Zr3Ti6CN2 (C2/m)

Zr3Ti6CN2 was derived from ZrTi2N (Cmmm; itself a constructed crystal) by replacing 33.3% of the N by C in an ordered pattern.

How was it computed?
Structure relaxed by r2SCAN in our DFT code. Relaxed separately: the hybrid HSE06 (our DFT code) and PBEsol (our DFT code).

Computing times, on virtual CPUs of a shared AMD EPYC server
Method | k-points | One run
r2SCAN (our DFT code) | 5×5×5 | 53 s on 1 CPU
r2SCAN (VASP) | 5×5×5 | not given
PBEsol (our DFT code) | 5×5×5 | 55 s on 1 CPU
LAK (VASP) | 5×5×5 | not given
MS-PBEl (VASP) | 5×5×5 | not given
HSE06 (our DFT code) | 5×5×5 | 67 s on 4 CPUs
HISS (our DFT code) | 5×5×5 | 84 s on 4 CPUs
One run is the wall time to compute the 12-atom cell from scratch, at fixed geometry with those k-points, plus any analysis of its bands, orbitals and charges, which differs between methods.

The formation energy's elemental references include diamond-cubic C. HSE06 tends to make a metal's bands too wide and its moments too large, so a GGA is often nearer to measurement. The density of states is a broadened average over interpolated bands, and can be 20% or more from the value at the Fermi level itself.

Where are the atoms?
The crystal is monoclinic (C2/m). Its primitive cell in extended XYZ format, in Å:
12
Lattice="-4.683 0 3.0696 2.3383 -4.2866 3.0647 2.3383 4.2866 3.0647" pbc="T T T"
C -2.343 0 3.068
N -2.339 0 6.136
N 2.33 0 6.129
Ti -2.35 -1.387 4.614
Ti 2.337 -1.364 4.598
Ti 0.003 2.9 4.586
Ti -2.35 1.387 4.614
Ti 2.337 1.364 4.598
Ti 0.003 -2.9 4.586
Zr 4.667 0 6.132
Zr 0.008 0 3.064
Zr -0.004 0 6.133

What is known of its stability?
At 0 K, r2SCAN finds no imaginary vibration at the zone centre. Its r2SCAN energy of mixing from ZrTi2N and ZrTi2C in the Cmmm structure is −3 meV/atom.

What does the calculation predict?
Property | Method and value
Formation energy (eV/atom) | r2SCAN gives −0.923, HSE06 gives −0.901, PBEsol gives −0.894
Volume per atom (Å³) | r2SCAN gives 15.38, HSE06 gives 15.23, PBEsol gives 14.94
Bulk modulus (GPa) | PBEsol gives 143
Density of states within 0.4 eV of E_F (states/eV per atom) | r2SCAN gives 0.65, HSE06 gives 0.47, PBEsol gives 0.72
Shear modulus (GPa) | PBEsol gives 84

It has no band gap in r2SCAN, and the states at the Fermi level are mainly Ti d and Zr d. It has none in HSE06 or HISS either.